Relaxed structures from a DFT study of an O vacancy holding one H in amorphous Ga-Zn oxide (Ga:Zn = 1:5)

They can include metastable forms and reference structures, such as a clean host or a free molecule. Learned potentials proposed many of the starting structures, and made any amorphous part.

A periodic cell (Ga12HO77Zn60, charge +1), relaxed in r2SCAN:
150
Lattice="12.244 0 0 0 12.244 0 0 0 12.244" pbc="T T T"
O 2.577 9.734 0.051
Ga 1.017 3.556 0.243
O 10.303 9.998 0.161
O 5.011 12.113 0.21
Ga 3.775 8.336 0.321
Zn 7.682 2.416 0.399
Ga 8.778 9.055 0.413
Zn 5.748 10.307 0.361
O 0.062 0.303 0.739
O 0.911 5.334 0.664
O 9.516 2.409 1.01
Zn 5.828 4.368 1.153
Zn 2.76 5.82 1.174
Zn 11.496 6.269 1.293
O 9.669 5.662 1.461
O 5.154 8.886 1.596
Zn 11.203 11.184 1.556
O 3.143 1.36 1.786
O 0.541 2.77 1.808
O 4.062 4.642 1.826
Ga 1.244 1.052 1.924
O 2.688 7.676 1.908
O 0.184 9.712 1.907
Zn 5.218 0.77 1.965
O 6.327 2.475 1.965
Zn 2.1 9.777 1.964
O 9.417 11.942 2.021
O 8.17 8.941 2.249
O 6.469 5.934 2.473
Ga 9.503 1.504 2.574
Zn 6.456 7.837 2.645
Zn 3.468 3.012 2.831
H 8.856 8.482 2.772
Zn 8.412 5.636 2.869
O 6.033 11.478 2.884
O 12.127 6.853 3.044
Zn 7.96 11.095 2.999
Zn 4.89 9.908 3.277
Zn 11.628 8.833 3.424
Zn 4.889 5.373 3.511
Zn 1.798 7.154 3.535
O 3.086 10.47 3.475
O 1.034 0.304 3.567
Zn 0.095 3.491 3.574
O 10.816 2.084 3.717
O 8.145 1.55 3.837
Ga 6.768 2.85 3.905
O 1.996 3.671 3.975
O 5.006 3.501 4.152
O 7.963 4.285 4.305
Zn 2.714 0.062 4.393
Zn 10.778 6.381 4.354
O 8.845 6.897 4.412
O 5.956 8.63 4.434
O 4.392 0.913 4.62
O 3.409 6.243 4.553
Zn 11.896 0.832 4.757
Zn 9.641 3.347 4.809
O 11.18 4.538 4.776
O 1.001 8.535 4.783
Zn 9.633 8.768 4.789
O 7.857 11.258 4.944
Zn 5.963 12 4.851
Zn 2.403 9.792 5.161
Ga 2.624 4.725 5.29
Zn 8.902 0.587 5.494
Zn 7.671 5.785 5.632
Zn 4.764 7.51 5.554
Zn 7.019 9.656 5.846
Ga 4.664 2.207 5.931
O 6.521 2.291 5.91
O 10.678 12.16 5.971
O 2.14 11.454 6.202
O 0.404 1.837 6.281
O 11.253 6.935 6.327
O 3.57 8.79 6.315
Ga 0.197 8.345 6.412
O 9.344 2.378 6.46
O 3.626 3.657 6.504
O 5.861 6.172 6.514
O 8.82 9.114 6.535
O 5.608 10.893 6.501
Zn 11.631 4.916 6.638
O 1.363 4.97 6.654
Zn 10.036 10.687 7.014
Zn 1.71 2.903 7.085
Zn 0.452 11.932 7.064
O 11.883 9.932 7.192
Zn 3.776 11.271 7.227
Ga 7.7 2.453 7.337
O 8.47 5.999 7.443
Zn 9.674 7.466 7.365
O 4.445 0.999 7.475
Zn 11.05 1.978 7.46
Zn 4.63 5.075 7.582
Zn 6.177 12.188 7.84
O 7.879 0.742 7.976
O 1.173 7.951 8.004
Ga 2.999 8.487 8.006
O 10.943 3.925 8.146
Zn 1.71 6.029 8.227
Zn 6.816 6.763 8.23
O 3.574 6.784 8.417
O 11.956 0.574 8.663
O 7.483 3.585 8.726
Zn 9.102 4.647 8.749
O 2.087 2.569 8.883
O 3.414 10.036 8.914
O 9.589 10.966 8.927
O 6.889 8.632 8.965
Zn 11.972 9.056 9.011
O 10.226 8.17 9.105
Zn 8.573 9.421 9.058
Zn 3.729 1.524 9.184
O 4.385 4.406 9.353
Zn 8.73 0.451 9.643
Zn 5.301 9.732 9.576
O 5.911 11.523 9.623
O 1.102 5.278 9.868
Zn 0.915 1.423 9.955
Zn 11.62 4.28 9.951
O 6.293 6.097 9.983
Zn 11.251 11.485 9.981
Zn 2.661 3.977 10.084
Zn 6.133 3.863 10.161
Zn 4.375 6.266 10.187
O 0.381 10.166 10.425
O 2.531 0.42 10.539
O 9.9 5.176 10.482
O 5.015 2.043 10.599
Zn 10.235 7.099 10.696
Zn 2.326 10.755 10.655
Zn 6.795 7.723 10.883
O 10.15 0.427 10.993
Ga 5.924 0.491 10.968
O 12.172 2.811 11.133
Zn 1.208 6.566 11.312
O 5.166 8.754 11.264
O 7.638 0.959 11.361
O 3.181 6.769 11.622
O 8.513 7.499 11.724
O 11.802 7.416 11.826
O 2.686 3.262 11.856
Zn 3.454 1.451 11.992
O 7.083 4.172 11.962
Zn 8.728 5.241 12.089
O 7.599 10.348 12.128
Zn 11.007 1.658 12.228
Zn 12.174 9.298 12.166
Zn 8.881 11.815 12.228

A periodic cell (Ga12HO77Zn60, charge +1), relaxed in HSE06:
150
Lattice="12.244 0 0 0 12.244 0 0 0 12.244" pbc="T T T"
O 2.602 9.741 0.05
Ga 1.01 3.558 0.24
O 10.293 10 0.177
O 5.017 12.116 0.218
Ga 3.777 8.335 0.319
Zn 7.677 2.415 0.395
Ga 8.771 9.06 0.42
Zn 5.742 10.303 0.356
O 0.914 5.332 0.66
O 0.059 0.323 0.751
O 9.509 2.403 1.01
Zn 5.842 4.362 1.172
Zn 2.77 5.817 1.155
Zn 11.495 6.267 1.292
O 9.668 5.65 1.462
O 5.152 8.884 1.595
Zn 11.205 11.195 1.551
O 3.136 1.365 1.784
O 0.546 2.784 1.809
O 4.064 4.638 1.822
Ga 1.241 1.068 1.93
O 2.696 7.669 1.903
O 0.187 9.721 1.896
Zn 5.215 0.767 1.97
O 6.333 2.473 1.974
Zn 2.102 9.777 1.951
O 9.415 11.951 2.028
O 8.178 8.921 2.249
O 6.466 5.937 2.48
Ga 9.502 1.508 2.574
Zn 6.454 7.843 2.65
Zn 3.462 3.018 2.832
H 8.863 8.462 2.763
Zn 8.407 5.639 2.873
O 6.03 11.483 2.902
O 12.126 6.852 3.043
Zn 7.957 11.11 3.006
Zn 4.888 9.909 3.269
Zn 11.641 8.835 3.415
Zn 4.882 5.362 3.505
Zn 1.798 7.158 3.527
O 3.082 10.462 3.474
O 1.035 0.32 3.566
Zn 0.093 3.502 3.571
O 10.812 2.088 3.712
O 8.15 1.559 3.837
Ga 6.771 2.853 3.909
O 1.995 3.674 3.982
O 5.013 3.498 4.152
O 7.962 4.283 4.312
Zn 2.711 0.049 4.394
Zn 10.783 6.378 4.358
O 8.851 6.893 4.412
O 5.951 8.631 4.437
O 4.383 0.917 4.626
O 3.41 6.235 4.557
Zn 11.897 0.848 4.755
Zn 9.637 3.34 4.812
O 11.173 4.535 4.778
O 1.006 8.529 4.786
Zn 9.624 8.777 4.792
O 7.867 11.26 4.946
Zn 5.967 12.014 4.86
Zn 2.404 9.787 5.159
Ga 2.631 4.72 5.291
Zn 8.918 0.587 5.486
Zn 7.675 5.789 5.636
Zn 4.761 7.51 5.557
Zn 7.015 9.667 5.843
Ga 4.666 2.199 5.933
O 6.52 2.278 5.911
O 10.689 12.146 5.96
O 2.139 11.446 6.202
O 0.41 1.828 6.29
O 11.262 6.933 6.329
O 3.574 8.795 6.316
Ga 0.195 8.346 6.405
O 9.342 2.368 6.465
O 3.635 3.653 6.497
O 5.861 6.176 6.52
O 8.815 9.116 6.544
O 5.614 10.906 6.502
Zn 11.643 4.914 6.631
O 1.375 4.961 6.657
Zn 10.04 10.685 7.017
Zn 1.717 2.904 7.088
Zn 0.446 11.933 7.06
O 11.882 9.923 7.19
Zn 3.777 11.266 7.221
Ga 7.7 2.444 7.335
O 8.474 6.007 7.445
Zn 9.683 7.466 7.357
O 4.439 0.997 7.476
Zn 11.058 1.98 7.461
Zn 4.63 5.07 7.583
Zn 6.168 12.193 7.854
O 7.868 0.747 7.989
O 1.176 7.955 7.99
Ga 2.998 8.488 7.998
O 10.946 3.925 8.14
Zn 1.712 6.037 8.223
Zn 6.82 6.771 8.227
O 3.569 6.789 8.408
O 11.96 0.573 8.669
O 7.484 3.586 8.71
Zn 9.104 4.646 8.74
O 2.094 2.567 8.883
O 3.417 10.024 8.91
O 9.582 10.967 8.925
O 6.893 8.635 8.968
Zn 11.978 9.05 9.003
O 10.232 8.164 9.102
Zn 8.59 9.406 9.051
Zn 3.728 1.513 9.189
O 4.382 4.418 9.36
Zn 5.304 9.732 9.582
O 5.894 11.528 9.633
Zn 8.715 0.439 9.654
Zn 11.62 4.284 9.944
O 1.102 5.281 9.859
Zn 0.921 1.43 9.954
O 6.291 6.102 9.977
Zn 11.238 11.489 9.974
Zn 2.661 3.972 10.085
Zn 6.138 3.875 10.153
Zn 4.374 6.28 10.173
O 0.367 10.162 10.423
O 2.525 0.415 10.541
O 9.9 5.178 10.475
O 5.009 2.038 10.601
Zn 10.227 7.1 10.7
Zn 2.313 10.75 10.655
Zn 6.799 7.72 10.875
O 10.14 0.421 11
Ga 5.916 0.493 10.976
O 12.168 2.818 11.133
Zn 1.208 6.554 11.313
O 5.171 8.749 11.268
O 7.628 0.954 11.364
O 3.184 6.775 11.618
O 8.517 7.516 11.723
O 11.803 7.412 11.821
O 2.672 3.258 11.854
Zn 3.447 1.45 11.99
O 7.084 4.171 11.963
Zn 8.742 5.221 12.087
O 7.596 10.351 12.146
Zn 11 1.661 12.219
Zn 12.147 9.293 12.163
Zn 8.875 11.817 12.241

A periodic cell (Ga12HO77Zn60, charge +1), relaxed in r2SCAN:
150
Lattice="12.244 0 0 0 12.244 0 0 0 12.244" pbc="T T T"
O 2.69 9.786 0.038
Ga 1.012 3.579 0.21
O 5.001 12.181 0.15
Ga 3.872 8.379 0.302
O 10.255 10.245 0.314
Zn 7.614 2.253 0.412
Zn 5.764 10.4 0.495
O 0.94 5.365 0.594
O 7.674 10.758 0.717
O 0.126 0.272 0.754
Ga 8.795 9.235 0.806
O 9.372 1.551 0.993
Zn 5.876 4.363 1.15
Zn 2.79 5.865 1.113
Zn 11.493 6.248 1.26
O 9.702 5.473 1.408
O 5.216 8.845 1.611
Zn 11.345 11.201 1.735
O 3.131 1.397 1.776
O 0.494 2.81 1.773
O 4.079 4.664 1.753
Ga 1.25 1.116 1.939
O 6.316 2.45 1.947
O 2.732 7.689 1.891
O 0.213 9.622 1.862
Zn 2.115 9.732 1.912
Zn 5.145 0.781 1.968
O 6.505 5.929 2.415
O 8.256 8.943 2.584
Zn 6.608 7.847 2.672
Ga 9.484 1.35 2.784
Zn 3.475 3.062 2.8
Zn 8.446 5.613 2.839
Zn 7.755 10.92 2.906
O 5.83 11.452 2.867
O 9.843 11.71 2.939
O 12.189 6.72 3.015
Zn 4.81 9.79 3.292
Zn 4.908 5.415 3.444
Zn 11.658 8.719 3.382
Zn 0.078 3.608 3.525
Zn 1.834 7.111 3.5
O 3.034 10.463 3.459
O 0.998 0.356 3.569
O 10.793 2.216 3.693
O 8.051 1.51 3.906
Ga 6.731 2.856 3.91
O 1.984 3.68 3.949
H 10.089 11.578 3.912
O 4.985 3.538 4.096
O 7.952 4.248 4.277
Zn 9.399 8.646 4.277
Zn 2.691 0.053 4.363
Zn 10.818 6.424 4.385
O 8.845 6.734 4.428
O 5.907 8.569 4.444
O 3.431 6.227 4.532
O 4.353 0.943 4.639
Zn 11.85 0.928 4.754
Zn 9.642 3.404 4.844
O 11.198 4.57 4.816
O 1.01 8.481 4.753
Zn 5.837 11.932 4.813
O 7.687 11.247 4.882
Zn 2.387 9.76 5.137
Ga 2.641 4.717 5.264
O 10.491 11.996 5.513
Zn 8.692 0.541 5.632
Zn 7.632 5.718 5.635
Zn 4.748 7.474 5.584
Zn 6.992 9.623 5.803
Ga 4.648 2.188 5.972
O 6.477 2.457 5.955
O 2.154 11.438 6.172
O 0.376 1.786 6.31
O 3.531 8.758 6.314
O 8.83 9.072 6.298
O 11.279 6.934 6.354
Ga 0.198 8.355 6.383
O 9.378 2.406 6.488
O 3.61 3.644 6.502
O 5.856 6.147 6.55
O 5.547 10.831 6.5
O 1.381 4.965 6.644
Zn 11.642 4.968 6.665
Zn 10.06 10.594 6.755
Zn 1.678 2.927 7.059
O 11.912 9.97 7.143
Zn 0.533 11.954 7.064
Zn 9.616 7.496 7.207
Zn 3.757 11.215 7.221
Ga 7.707 2.507 7.328
O 8.461 5.986 7.438
O 4.432 0.968 7.481
Zn 11.061 2.072 7.516
Zn 4.617 5.056 7.58
O 7.869 0.708 7.746
Zn 6.155 12.151 7.782
O 1.16 7.956 7.998
Ga 2.989 8.475 8.015
O 10.972 3.974 8.183
Zn 1.706 6.033 8.217
Zn 6.826 6.745 8.263
O 3.575 6.776 8.428
O 11.963 0.59 8.597
O 9.593 10.971 8.711
O 7.555 3.537 8.795
Zn 9.119 4.693 8.755
O 2.055 2.606 8.865
O 6.903 8.626 8.928
Zn 8.584 9.422 8.89
O 3.42 10.019 8.928
O 10.18 8.151 9.034
Zn 11.928 9.015 8.967
Zn 3.659 1.503 9.152
O 4.431 4.427 9.374
Zn 8.702 0.411 9.466
Zn 5.317 9.721 9.544
O 6.053 11.474 9.582
Zn 11.23 11.449 9.812
Zn 0.882 1.459 9.935
O 1.125 5.316 9.885
Zn 11.627 4.371 9.986
Zn 2.686 3.999 10.068
O 6.356 6.145 10.072
Zn 6.146 3.78 10.166
Zn 4.431 6.279 10.187
O 0.328 10.144 10.393
O 2.477 0.411 10.494
O 4.982 2.026 10.52
O 9.893 5.275 10.483
Zn 10.119 7.236 10.749
Zn 2.29 10.74 10.655
O 10.17 0.443 10.796
Ga 5.909 0.486 10.881
Zn 6.879 7.789 10.927
O 7.635 0.989 11.146
O 12.115 2.831 11.134
Zn 1.209 6.657 11.297
O 5.309 8.906 11.314
O 3.219 6.852 11.578
O 2.659 3.214 11.81
O 11.761 7.46 11.822
O 8.554 7.872 11.837
Zn 3.44 1.414 11.96
O 7.134 4.045 11.959
Zn 8.776 5.062 12.053
Zn 12.025 9.366 12.146
Zn 8.941 11.955 12.126
Zn 11.08 1.512 12.158

A periodic cell (Ga12HO77Zn60, charge +1), relaxed in HSE06:
150
Lattice="12.244 0 0 0 12.244 0 0 0 12.244" pbc="T T T"
O 2.702 9.789 0.037
Ga 1.007 3.58 0.21
O 5.006 12.185 0.154
Ga 3.871 8.38 0.296
O 10.249 10.249 0.328
Zn 7.61 2.248 0.413
Zn 5.763 10.398 0.491
O 0.943 5.362 0.591
O 7.671 10.757 0.722
O 0.124 0.289 0.765
Ga 8.79 9.239 0.805
O 9.368 1.553 1.002
Zn 2.8 5.865 1.096
Zn 5.89 4.356 1.168
Zn 11.494 6.251 1.262
O 9.701 5.47 1.413
O 5.208 8.845 1.605
O 4.081 4.661 1.747
Zn 11.354 11.206 1.735
O 3.127 1.401 1.775
O 0.5 2.82 1.774
Ga 1.248 1.13 1.944
O 2.739 7.682 1.889
O 0.217 9.629 1.856
Zn 2.117 9.726 1.905
Zn 5.142 0.777 1.969
O 6.321 2.446 1.956
O 6.503 5.93 2.422
O 8.25 8.935 2.573
Zn 6.595 7.852 2.672
Ga 9.484 1.349 2.787
Zn 3.472 3.067 2.801
Zn 8.443 5.619 2.847
Zn 7.748 10.908 2.903
O 5.826 11.451 2.874
O 9.852 11.719 2.944
O 12.188 6.721 3.017
Zn 4.808 9.791 3.282
Zn 4.898 5.406 3.437
Zn 11.67 8.731 3.386
Zn 0.079 3.612 3.526
Zn 1.831 7.114 3.496
O 3.031 10.455 3.461
O 1.001 0.373 3.569
O 10.79 2.217 3.687
O 8.056 1.521 3.907
Ga 6.733 2.86 3.916
H 10.091 11.581 3.908
O 1.985 3.685 3.954
O 4.991 3.537 4.093
O 7.95 4.248 4.284
Zn 9.394 8.651 4.282
Zn 2.689 0.042 4.365
Zn 10.823 6.415 4.39
O 8.851 6.735 4.434
O 5.9 8.569 4.444
O 3.431 6.22 4.537
O 4.348 0.946 4.642
Zn 11.846 0.936 4.749
Zn 9.639 3.395 4.843
O 11.194 4.561 4.819
O 1.022 8.476 4.761
Zn 5.844 11.94 4.81
O 7.696 11.245 4.873
Zn 2.39 9.757 5.141
Ga 2.647 4.712 5.266
O 10.497 12.003 5.529
Zn 8.698 0.543 5.625
Zn 7.635 5.723 5.64
Zn 4.744 7.474 5.585
Zn 6.988 9.633 5.797
Ga 4.649 2.179 5.974
O 6.474 2.448 5.957
O 2.154 11.433 6.175
O 0.382 1.778 6.313
O 3.542 8.768 6.32
O 8.813 9.075 6.34
O 11.29 6.928 6.357
Ga 0.192 8.356 6.374
O 9.373 2.406 6.492
O 3.617 3.638 6.494
O 5.553 10.847 6.494
O 1.393 4.955 6.647
O 5.854 6.151 6.557
Zn 11.653 4.961 6.658
Zn 10.062 10.589 6.755
Zn 1.683 2.925 7.061
O 11.911 9.963 7.138
Zn 0.528 11.953 7.061
Zn 9.627 7.485 7.199
Zn 3.761 11.207 7.215
Ga 7.706 2.499 7.325
O 8.461 5.987 7.442
O 4.426 0.967 7.481
Zn 11.065 2.068 7.51
Zn 4.614 5.049 7.58
O 7.865 0.71 7.75
Zn 6.149 12.16 7.788
O 1.163 7.962 7.983
Ga 2.986 8.475 8.008
O 10.976 3.97 8.178
Zn 1.704 6.043 8.212
Zn 6.827 6.753 8.262
O 3.568 6.78 8.42
O 11.97 0.592 8.603
Zn 9.121 4.686 8.749
O 9.588 10.972 8.714
O 7.555 3.533 8.784
O 2.063 2.604 8.863
O 6.902 8.631 8.932
Zn 8.597 9.405 8.867
O 3.421 10.008 8.924
O 10.188 8.145 9.03
Zn 11.932 9.014 8.957
Zn 3.662 1.499 9.156
O 4.428 4.435 9.379
Zn 8.691 0.399 9.474
Zn 5.319 9.727 9.552
O 6.03 11.488 9.584
Zn 11.219 11.458 9.807
Zn 0.89 1.464 9.933
O 1.124 5.317 9.876
Zn 11.627 4.366 9.979
Zn 2.684 3.995 10.069
O 6.352 6.149 10.069
Zn 6.15 3.789 10.161
Zn 4.429 6.288 10.173
O 0.314 10.143 10.39
O 2.477 0.406 10.496
O 4.982 2.026 10.521
O 9.894 5.272 10.48
Zn 10.116 7.234 10.747
Zn 2.278 10.736 10.653
O 10.163 0.445 10.803
Ga 5.903 0.491 10.886
Zn 6.88 7.792 10.917
O 12.113 2.835 11.138
O 7.627 0.977 11.153
Zn 1.205 6.644 11.297
O 5.31 8.906 11.317
O 3.222 6.858 11.576
O 2.646 3.209 11.808
O 11.76 7.458 11.819
O 8.555 7.892 11.826
Zn 3.434 1.411 11.958
O 7.139 4.04 11.964
Zn 8.792 5.042 12.055
Zn 12.005 9.363 12.145
Zn 8.94 11.959 12.139
Zn 11.075 1.515 12.159
